Relaxed structures: amorphous As23Te50Se26.9

A learned potential made each cell by melting and quenching, and set its density. DFT then relaxed only the atoms.

A cell of the glass (As18Se21Te39), relaxed in r2SCAN-D3:
78
Lattice="13.7243 0 0 0 13.7243 0 0 0 13.7243" pbc="T T T"
As 0.985 2.079 0.027
Se 9.055 11.866 0.117
Te 9.501 8.214 0.172
Te 0.985 11.589 0.237
Se 5.974 9.891 0.296
Te 5.162 12.384 0.364
Se 4.56 1.869 0.468
Te 12.725 0.592 0.888
As 6.842 2.478 0.946
Te 10.834 2.563 1.421
Se 2.779 5.004 1.639
As 2.591 9.95 1.613
Se 12.047 10.393 1.908
As 0.815 3.645 1.958
Te 6.977 6.511 1.966
Se 1.211 8.134 2.279
Se 7.489 0.7 2.526
As 4.067 3.113 2.531
As 10.191 9.31 2.991
Te 11.183 6.861 3.184
Se 2.092 2.025 3.317
Te 5.231 8.09 3.437
Te 11.957 3.232 3.867
Te 3.066 11.263 3.867
Te 8.692 5.835 4.075
Te 10.46 12.821 4.081
Te 5.568 0.727 4.183
Se 6.706 10.025 4.27
Te 0.406 11.306 4.818
Te 5.568 4.999 4.972
Te 1.116 8.618 5.058
As 9.791 2.585 5.223
Se 0.66 5.503 5.316
Te 10.957 10.427 5.399
Te 6.402 2.532 6.115
As 10.579 0.489 6.291
As 12.98 7.189 6.297
As 4.384 8.497 6.433
As 0.802 0.765 6.655
Se 5.03 11.964 6.724
As 6.398 9.961 6.764
Se 3.17 0.943 6.946
Te 8.954 7.596 6.931
Se 10.542 3.843 7.137
Se 8.47 13.707 7.356
Te 2.049 4.521 7.467
Te 5.007 6.199 7.461
Te 8.376 5.029 7.787
Te 0.123 12.454 8.199
Te 0.098 2.714 8.266
Te 2.722 9.171 8.352
As 0.185 7.193 8.695
As 4.276 12.037 9.027
Se 12.771 9.307 9.175
Se 9.056 8.622 9.291
As 3.238 1.42 9.369
Se 4.047 3.646 9.411
Se 11.862 5.949 9.387
Te 9.429 12.58 9.436
Se 5.349 0.336 9.835
Se 5.896 10.535 9.976
Te 10.874 0.993 10.413
As 11.128 7.995 10.388
Te 4.139 8.702 10.703
Te 13.365 13.481 10.683
Te 7.855 3.129 10.767
Te 6.836 6.931 11.213
Te 2.763 5.686 11.364
Te 13.425 3.505 11.937
Te 8.97 5.32 12.069
Te 3.1 12.392 12.32
Se 10.896 11.554 12.431
Te 1.014 7.489 12.653
As 7.95 10.061 12.675
Te 8.136 1.257 12.753
Te 5.001 5.743 13.01
As 11.77 9.486 13.423
Te 12.851 5.599 13.592

A cell of the glass (As18Se21Te39), relaxed in r2SCAN-D3:
78
Lattice="13.7243 0 0 0 13.7243 0 0 0 13.7243" pbc="T T T"
Te 13.274 5.471 0.222
Se 2.132 12.479 0.153
Se 8.467 5.453 0.328
Te 7.189 11.062 0.36
Te 9.308 1.624 0.512
As 8.076 7.94 0.471
As 10.525 8.665 0.634
Te 0.577 2.372 0.981
Te 4.759 7.64 1.27
Te 4.13 13.597 1.295
Se 5.049 10.269 1.457
Te 2.102 8.583 1.584
Se 13.222 10.529 1.954
As 0.799 12.602 2.165
Se 10.835 0.767 2.331
Te 8.805 11.743 2.481
Te 2.642 1.687 2.826
Te 12.253 2.896 2.891
Te 5.506 3.451 2.881
As 10.343 9.655 2.906
Te 0.582 5.415 3.208
Se 8.885 7.784 3.385
Te 7.923 4.763 3.451
Se 2.198 11.555 3.852
Te 7.266 1.076 4.318
As 0.199 10.216 4.296
As 4.325 5.334 4.399
Te 12.385 6.805 4.768
Se 2.19 4.346 4.925
Te 5.134 13.2 4.852
Se 12.48 12.021 5.137
Te 4.3 8.332 5.158
As 8.005 7.932 5.676
Te 0.127 1.55 5.828
Se 7.742 10.354 5.94
Se 10.334 2.53 5.99
Te 9.265 0.171 6.107
Te 8.422 4.205 6.182
Se 5.092 4.823 6.617
Se 3.789 10.433 6.71
As 0.453 12.774 6.678
Se 10.1 8.017 6.915
Te 13.713 6.756 7.188
As 9.726 10.409 7.318
As 4.224 6.933 7.416
Te 5.511 13.136 7.643
Te 0.149 9.494 7.686
Te 1.349 2.71 7.946
Se 6.263 1.8 7.997
Se 12.588 13.23 8.486
Te 6.497 7.396 8.645
As 2.601 9.542 8.627
As 6.39 10.041 8.848
Se 11.605 4.106 8.933
Se 8.689 10.44 9.521
As 9.984 5.715 9.574
As 2.05 11.777 9.596
Te 4.479 2.332 9.883
Te 0.249 1.005 10.002
Te 9.752 1.046 9.958
Te 1.431 5.727 10.004
Se 8.225 4.299 10.393
Te 11.904 10.178 10.8
Se 4.04 12.214 10.875
As 12.914 4.481 10.99
Te 7.623 13.457 11.033
Te 5.297 9.998 11.278
Te 0.822 10.431 11.581
Te 11.431 6.485 11.737
Se 7.907 7.912 11.751
As 2.645 6.959 11.933
Te 6.153 1.793 12.067
As 7.07 5.63 12.059
Te 2.493 2.646 12.242
Te 11.308 1.363 12.255
Te 10.641 10.984 13.103
As 0.71 7.747 13.267
Te 3.529 4.923 13.376

A cell of the glass (As18Se21Te39), relaxed in r2SCAN-D3:
78
Lattice="13.7243 0 0 0 13.7243 0 0 0 13.7243" pbc="T T T"
Te 0.734 0.359 0.31
Te 1.496 3.139 0.359
Se 12.476 8.094 0.483
Se 8.869 7.524 1.11
As 1.037 8.016 1.126
Se 3.748 2.986 1.488
As 12.038 6.003 1.734
Te 4.843 6.785 1.743
As 4.791 10.212 1.762
As 10.523 11.159 1.75
Se 4.404 12.624 2.013
Se 0.614 5.944 2.369
Se 8.726 3.448 2.615
Te 8.418 12.505 2.641
Te 0.397 11.402 2.894
Te 12.232 13.462 3.174
As 6.66 2.449 3.282
Te 6.835 10.45 3.439
Se 10.693 9.569 3.615
Te 6.471 6.404 3.934
Se 2.924 9.675 4.228
Te 2.887 0.809 4.27
Se 11.595 2.613 4.305
As 2.965 7.262 4.608
Te 10.361 6.24 4.703
Se 5.663 4.148 4.755
As 12.76 10.172 4.774
As 9.547 3.753 4.877
Se 7.505 0.997 5.052
Te 1.679 3.1 5.335
Se 0.941 6.899 5.875
Te 11.974 12.486 5.85
As 12.594 2.176 6.5
Te 2.041 10.637 6.465
Te 8.904 10.694 6.497
As 5.725 1.346 6.629
Se 4.303 6.998 6.598
As 2.789 13.212 6.568
Se 6.7 9.447 6.833
Se 5.133 12.753 6.871
Se 12.583 4.464 7.256
Te 9.31 6.401 7.295
Te 10.193 1.545 7.691
As 2.563 2.717 7.835
As 2.268 7.05 7.884
Te 10.985 8.368 8.127
Se 6.117 3.971 8.455
Te 13.082 11.015 8.711
As 6.944 1.751 8.809
Te 8.834 12.187 8.94
Se 0.679 1.746 8.992
Se 2.282 4.877 8.995
As 7.387 8.65 9.001
As 13.237 3.952 9.483
Te 5.177 7.481 9.835
Te 1.53 12.288 9.825
Te 12.853 6.99 9.873
Te 4.966 0.448 10.122
Te 10.85 2.663 10.139
Se 7.062 10.769 10.138
Te 3.4 10.314 10.181
Te 6.57 5.236 10.699
Te 11.596 13.556 10.971
Te 11.586 10.537 11.286
Te 3.521 2.388 11.441
Te 10.694 6.314 11.502
Te 7.83 0.201 12.425
Te 2.463 7.18 12.741
As 3.084 9.807 12.74
Te 7.489 2.912 12.948
Te 13.621 10.672 13.054
Te 11.598 4.443 13.241
Se 5.522 10.068 13.206
Te 10.45 0.164 13.426
As 5.056 1.806 13.475
Te 3.18 13.057 13.515
Te 9.065 9.769 13.584
Te 6.963 6.309 13.674

A cell of the glass (As18Se21Te39), relaxed in r2SCAN-D3:
78
Lattice="13.7243 0 0 0 13.7243 0 0 0 13.7243" pbc="T T T"
As 8.789 8.356 0.192
Se 5.566 0.903 0.699
Te 12.3 13.678 0.743
Te 6.754 5.421 0.81
Se 11.062 9.09 0.75
Te 8.335 11.88 1.102
Te 3.466 3.927 1.281
Te 0.944 2.862 1.662
Te 10.872 3 1.666
Te 4.707 8.516 1.892
Te 2.548 10.383 2.009
Te 12.744 5.903 2.356
As 10.719 7.615 2.6
Te 13.241 11.781 2.661
As 6.253 11.824 2.764
Te 8.881 1.046 2.951
Te 1.421 7.175 2.952
Se 7.748 5.229 3.19
Te 6.327 9.426 3.886
Se 0.888 1.739 4.011
As 5.612 4.716 4.206
Se 7.324 13.061 4.486
As 11.54 8.848 4.566
Te 12.298 2.522 4.721
Se 2.131 5.352 4.728
Te 9.661 10.714 4.694
Te 3.556 12.766 4.658
Te 11.632 12.846 4.655
As 8.6 2.802 4.962
Te 2.346 10.263 4.959
Se 6.227 2.665 5.348
Se 5.792 6.494 5.801
As 12.948 6.148 6.021
Te 10.438 7.035 6.106
Se 9.357 1.054 6.538
Te 3.246 6.648 6.555
Te 13.599 12.373 6.73
Se 12.636 3.906 6.839
Te 8.119 9.414 7.227
Te 4.13 13.642 7.186
Se 2.728 2.232 7.298
Te 6.697 11.814 7.601
As 13.577 9.184 7.669
Se 0.24 6.8 8.129
Se 8.299 4.142 8.249
As 9.984 2.402 8.473
Te 2.242 10.005 8.527
Se 6.292 8.167 8.692
Te 12.571 13.458 8.999
Te 4.836 4.991 9.195
As 10.864 11.402 9.195
As 6.583 2.855 9.367
As 3.055 2.657 9.615
Se 12.306 9.55 9.71
Te 8.667 0.539 9.818
Te 5.54 10.402 9.805
Te 0.572 3.499 9.877
Te 10.602 5.621 10.068
Te 2.349 0.004 10.59
Se 4.928 13.457 10.818
As 1.811 8.751 10.906
As 8.303 6.215 11.254
Se 8.594 8.605 11.535
Se 4.395 5.503 11.639
Se 7.062 3.263 11.698
Te 4.218 8.121 11.787
Te 10.325 11.601 11.752
Te 12.355 6.711 11.902
As 8.468 1.342 12.316
Te 0.323 4.597 12.426
Te 2.523 10.662 12.511
Te 13.004 11.887 12.486
Te 10.837 2.452 12.658
Se 6.905 11.398 12.743
Se 1.949 1.047 12.971
As 4.11 2.278 13.054
As 4.893 12.683 13.161
As 9.17 5.904 13.566

A cell of the glass (As18Se21Te39), relaxed in r2SCAN-D3:
78
Lattice="13.7243 0 0 0 13.7243 0 0 0 13.7243" pbc="T T T"
Se 0.648 3.767 0.083
As 9.609 1.665 0.626
Te 3.503 6.851 0.813
Te 0.368 6.212 0.951
Se 6.569 9.601 0.969
Te 11.95 0.604 1.11
Se 0.671 9.454 1.101
Se 11.433 5.77 1.438
Te 1.813 13.18 1.409
Te 7.779 13.556 1.433
Se 5.141 3.282 1.661
Te 7.98 6.405 1.946
Te 4.004 11.578 2.021
As 4.011 5.144 2.737
As 12.918 10.638 2.651
Te 9.219 9.559 2.848
Te 2.381 1.615 2.985
Te 9.263 2.827 2.971
As 2.172 8.889 3
As 11.537 4.138 3.229
Te 9.293 12.424 3.416
Te 0.811 6.598 3.79
Se 11.526 9.016 3.782
Te 5.951 6.373 4.03
Se 0.873 10.529 4.35
Te 12.165 0.993 4.622
Se 6.199 0.793 4.659
Se 10.609 5.609 4.988
Te 5.887 10.62 5.129
Te 1.137 0.953 5.355
As 8.15 0.101 5.881
Se 3.91 12.006 5.933
Te 2.351 3.883 5.993
Te 2.419 8.305 6.086
As 5.872 2.539 6.318
As 9.471 10.533 6.262
Te 9.167 4.073 6.416
Te 4.119 6.174 6.555
Se 8.927 8.214 6.744
Te 11.815 12.936 6.78
As 7.403 11.649 6.953
Se 12.618 8.603 7.563
As 3.39 10.397 7.65
Te 3.683 2.21 7.729
Te 13.617 6.223 7.764
Se 7.3 1.497 7.905
Se 1.181 11.257 8.073
Se 10.663 3.1 8.313
As 10.468 8.402 8.626
Se 10.249 10.828 8.591
Te 13.045 0.622 8.838
As 1.733 13.098 9.517
Te 5.074 12.094 9.844
Te 12.189 5.344 9.919
Te 7.807 6.574 9.95
As 3.878 8.213 9.954
Te 6.174 9.464 10.122
Te 8.984 3.217 10.392
Te 4.785 5.757 10.507
As 0.672 8.557 10.463
Se 2.267 4.94 10.595
As 13.14 10.725 10.869
Te 5.622 2.579 11.174
Te 9.573 13.685 11.332
Se 1.244 12.101 11.647
Se 12.87 7.205 11.695
Te 12.158 0.488 11.902
Se 2.598 8.764 11.919
Te 9.555 10.773 12.122
Te 9.104 7.386 12.181
Te 3.408 1.534 12.377
Te 6.144 12.731 12.374
Te 10.246 4.317 12.522
As 2.802 4.138 12.78
Se 11.918 10.494 12.952
As 4.851 10.679 13.398
Te 6.87 3.861 13.608
As 6.668 7.426 13.632

A cell of the glass (As18Se22Te40), relaxed in r2SCAN-D3:
80
Lattice="13.8454 0 0 0 13.8454 0 0 0 13.8454" pbc="T T T"
As 6.927 11.143 0.215
As 4.05 9.043 0.322
As 3.782 4.027 0.357
Te 13.088 8.011 0.608
Te 0.994 13.113 0.75
Se 0.32 3.409 0.911
Se 9.782 13.721 0.856
As 11.878 2.731 1.062
Te 5.861 0.94 1.399
Te 4.561 11.513 1.531
Se 10.875 4.884 1.583
Te 6.84 5.409 2.219
As 2.508 6.811 2.424
Se 7.846 2.236 2.492
Se 6.582 7.976 2.492
Te 1.2 11.094 2.67
Te 12.261 10.866 2.825
Te 9.109 12.16 2.822
Te 13.751 7.051 3.08
Te 3.983 1.268 3.341
Se 3.117 4.718 3.518
Te 10.422 7.509 3.895
Te 0.014 0.52 4.116
As 4.844 8.373 4.1
Te 5.636 10.906 4.123
Te 12.184 2.626 4.646
Se 10.133 13.23 4.863
Te 7.521 2.173 5.029
As 12.374 12.309 5.016
Te 9.741 5.087 5.106
As 1.344 4.812 5.159
Te 5.552 0.162 5.312
Se 6.345 7.765 5.938
Te 10.537 9.041 6.19
Se 2.512 9.774 6.247
Se 2.471 6.493 6.427
Te 13.602 9.286 6.501
Se 1.876 2.807 6.578
Te 2.572 12.267 6.627
Te 5.936 4.369 7.01
Te 7.201 10.679 6.968
As 12.264 2.823 7.344
As 8.898 6.216 7.364
Se 9.926 2.375 7.737
Te 13.157 0.384 7.929
As 5.465 8.845 7.933
As 0.945 6.15 8.247
Se 10.96 7.147 8.199
Te 5.48 1.882 8.266
Se 7.741 12.768 8.428
Te 2.18 3.827 8.898
Te 10.111 11.703 8.948
As 9.083 4.3 9.011
Te 13.318 10.489 8.962
Te 3.917 12.464 9.02
Te 4.914 5.746 9.284
Se 6.76 7.557 9.546
As 11.317 0.089 9.803
Se 10.978 5.266 10.027
Te 2.093 7.651 10.032
Te 13.306 8.35 10.725
Te 1.8 13.29 10.66
Te 6.141 2.697 10.855
Te 13.266 3.311 11.095
Te 9.85 8.947 11.309
Te 8.025 0.847 11.539
Se 12.515 12.829 11.636
Te 6.615 12.29 11.738
Se 3.151 2.574 12.376
Se 11.275 2.551 12.548
As 10.24 12.597 12.576
Se 2.331 9.902 12.695
Se 6.061 9.283 12.776
As 0.849 1.949 12.895
As 2.839 12.265 12.857
Te 9.198 7.066 13.23
Se 10.165 10.385 13.432
Te 6.193 4.831 13.464
As 11.584 5.993 13.453
Te 2.363 6.212 13.682
